Relaxed structures: Pnnm InS(101) on Pn-3m Cu2O(111)

1 cell of InS(101) on 2 of Cu2O(111), with [10-1] along [10-1]; the film is strained by +0.2% and −2.9% in the plane and +1.1% along its normal. The learned potential PET-MAD placed the film on the substrate, for up to three pairs of terminations. DFT then relaxed up to 6 Å on each side of the interface, with the rest of the substrate held and the rest of the film rigid, and the same atoms of each slab alone.

The interface (72 Cu, 32 In, 36 O and 32 S atoms), relaxed in r2SCAN+rVV10:
172
Lattice="5.996 0 0 0 10.3853 0 0 0 57.6" pbc="T T F"
O 2.999 1.243 6.925
O 0.001 6.436 6.925
Cu 1.519 0.443 7.579
Cu 4.487 0.474 7.595
Cu 2.973 2.923 7.591
Cu 4.517 5.636 7.579
Cu 1.489 5.667 7.595
Cu 5.971 8.116 7.591
Cu 0.066 2.376 7.808
Cu 3.064 7.569 7.808
O 2.997 4.707 8.081
O 5.995 9.9 8.081
O 5.98 3.453 9.37
O 2.982 8.646 9.37
Cu 3.002 4.97 9.92
Cu 5.988 5.177 9.948
Cu 0.004 10.162 9.92
Cu 2.99 10.37 9.948
Cu 1.473 2.617 10.043
Cu 4.5 2.603 10.036
Cu 1.502 7.796 10.036
Cu 4.471 7.809 10.043
O 2.985 1.713 10.556
O 5.983 6.906 10.556
O 0 0 11.754
O 2.998 5.193 11.754
Cu 0 1.731 12.366
Cu 2.998 1.731 12.366
Cu 1.499 4.327 12.366
Cu 4.497 4.327 12.366
Cu 0 6.923 12.366
Cu 2.998 6.923 12.366
Cu 1.499 9.52 12.366
Cu 4.497 9.52 12.366
O 0 3.462 12.978
O 2.998 8.654 12.978
O 2.998 1.731 14.202
O 0 6.923 14.202
Cu 1.499 0.865 14.814
Cu 4.497 0.865 14.814
Cu 0 3.462 14.814
Cu 2.998 3.462 14.814
Cu 1.499 6.058 14.814
Cu 4.497 6.058 14.814
Cu 0 8.654 14.814
Cu 2.998 8.654 14.814
O 0 0 15.426
O 2.998 5.193 15.426
O 0 3.462 16.65
O 2.998 8.654 16.65
Cu 0 0 17.262
Cu 2.998 0 17.262
Cu 1.499 2.596 17.262
Cu 4.497 2.596 17.262
Cu 0 5.193 17.262
Cu 2.998 5.193 17.262
Cu 1.499 7.789 17.262
Cu 4.497 7.789 17.262
O 2.998 1.731 17.874
O 0 6.923 17.874
O 0 0 19.098
O 2.998 5.193 19.098
Cu 0 1.731 19.71
Cu 2.998 1.731 19.71
Cu 1.499 4.327 19.71
Cu 4.497 4.327 19.71
Cu 0 6.923 19.71
Cu 2.998 6.923 19.71
Cu 1.499 9.52 19.71
Cu 4.497 9.52 19.71
O 0 3.462 20.322
O 2.998 8.654 20.322
O 2.998 1.731 21.546
O 0 6.923 21.546
Cu 1.499 0.865 22.158
Cu 4.497 0.865 22.158
Cu 0 3.462 22.158
Cu 2.998 3.462 22.158
Cu 1.499 6.058 22.158
Cu 4.497 6.058 22.158
Cu 0 8.654 22.158
Cu 2.998 8.654 22.158
O 2.997 5.194 22.732
O 0.001 10.384 22.711
O 5.99 3.494 23.986
O 2.978 8.592 23.989
Cu 5.906 10.358 24.522
Cu 1.507 2.589 24.578
Cu 4.484 2.58 24.596
Cu 0.003 5.243 24.642
Cu 3.039 5.215 24.553
Cu 2.966 10.357 24.601
Cu 1.453 7.755 24.656
Cu 4.486 7.754 24.693
O 2.986 1.712 25.264
O 5.977 6.93 25.441
O 5.818 10.313 26.331
O 3.089 5.185 26.38
Cu 1.528 4.295 26.709
Cu 1.397 9.458 26.727
Cu 5.972 1.687 26.768
Cu 4.617 4.261 26.778
Cu 2.935 6.927 26.885
Cu 4.308 9.42 26.898
Cu 2.909 1.306 27.119
Cu 5.959 6.588 27.332
O 0.101 3.391 27.408
O 2.795 8.603 27.546
S 2.821 1.016 29.271
S 5.76 6.014 29.47
S 5.759 9.141 29.459
In 0.291 3.543 29.574
S 2.803 4.027 29.628
In 3.177 6.47 29.675
In 2.24 9.042 29.761
In 5.258 1.071 29.988
In 5.963 6.559 32.115
In 2.945 3.664 32.156
S 2.444 9.277 32.422
S 5.41 0.971 32.574
S 5.421 4.136 32.576
S 2.426 6.098 32.594
In 4.903 8.962 32.923
In 1.92 1.246 32.957
In 5.441 3.755 35.148
In 2.445 6.467 35.146
S 2.048 0.96 35.486
S 5.044 9.258 35.49
S 1.952 4.067 35.601
S 4.949 6.155 35.603
In 4.554 1.277 35.939
In 1.553 8.942 35.947
In 2.066 3.755 38.149
In 5.065 6.467 38.147
S 4.669 0.96 38.487
S 1.669 9.258 38.491
S 4.573 4.067 38.601
S 1.574 6.155 38.603
In 1.179 1.277 38.94
In 4.173 8.942 38.948
In 4.687 3.755 41.15
In 1.69 6.467 41.148
S 1.293 0.96 41.487
S 4.29 9.258 41.492
S 1.197 4.067 41.602
S 4.194 6.155 41.604
In 3.799 1.277 41.941
In 0.798 8.942 41.949
In 4.311 6.467 44.149
In 1.312 3.755 44.151
S 3.914 0.96 44.488
S 0.915 9.258 44.493
S 3.818 4.067 44.603
S 0.819 6.155 44.605
In 0.424 1.277 44.942
In 3.419 8.942 44.949
In 3.943 3.813 47.173
In 0.948 6.418 47.17
S 0.505 0.928 47.51
S 3.499 9.3 47.512
S 0.451 4.038 47.57
S 3.449 6.191 47.573
In 3.019 1.351 47.929
In 0.018 8.874 47.932
In 0.784 3.952 50.191
In 3.791 6.275 50.197
In 5.817 1.369 50.343
In 2.819 8.853 50.339
S 3.286 0.914 50.454
S 0.291 9.315 50.454
S 3.196 3.992 50.67
S 0.201 6.231 50.692

The strained slab of Pnnm InS(101) alone (32 In and 32 S atoms), relaxed in r2SCAN+rVV10:
64
Lattice="5.996 0 0 0 10.3853 0 0 0 34.56" pbc="T T F"
S 2.653 0.994 6.678
S 5.65 9.141 6.681
S 2.571 4.088 6.858
S 5.569 6.049 6.858
In 0.061 3.613 7.023
In 3.059 6.523 7.022
In 5.064 1.043 7.156
In 2.067 9.093 7.155
In 2.857 3.622 9.37
In 5.856 6.515 9.368
S 5.387 0.951 9.774
S 5.359 4.077 9.812
S 2.361 6.061 9.81
S 2.39 9.184 9.773
In 1.896 1.185 10.156
In 4.895 8.95 10.159
In 5.43 3.714 12.383
In 2.433 6.426 12.381
S 2.036 0.919 12.721
S 5.033 9.217 12.725
S 1.941 4.026 12.835
S 4.937 6.114 12.837
In 4.542 1.236 13.174
In 1.541 8.901 13.182
In 2.055 3.714 15.384
In 5.054 6.426 15.382
S 4.657 0.919 15.721
S 1.658 9.217 15.726
S 4.561 4.026 15.836
S 1.562 6.114 15.838
In 1.167 1.236 16.175
In 4.162 8.901 16.182
In 4.675 3.714 18.385
In 1.679 6.426 18.383
S 1.282 0.919 18.722
S 4.278 9.217 18.727
S 1.186 4.026 18.837
S 4.183 6.114 18.839
In 3.788 1.236 19.176
In 0.787 8.901 19.183
In 1.3 3.714 21.385
In 4.3 6.426 21.384
S 3.903 0.919 21.723
S 0.903 9.217 21.727
S 3.807 4.026 21.838
S 0.808 6.114 21.84
In 0.413 1.236 22.176
In 3.408 8.901 22.184
In 3.932 3.772 24.408
In 0.937 6.377 24.405
S 0.493 0.886 24.745
S 3.488 9.259 24.746
S 0.44 3.997 24.805
S 3.437 6.15 24.807
In 3.008 1.31 25.164
In 0.006 8.833 25.167
In 0.772 3.911 27.426
In 3.779 6.234 27.432
In 5.806 1.328 27.578
In 2.808 8.812 27.574
S 3.275 0.873 27.689
S 0.28 9.274 27.689
S 3.185 3.951 27.905
S 0.189 6.19 27.927
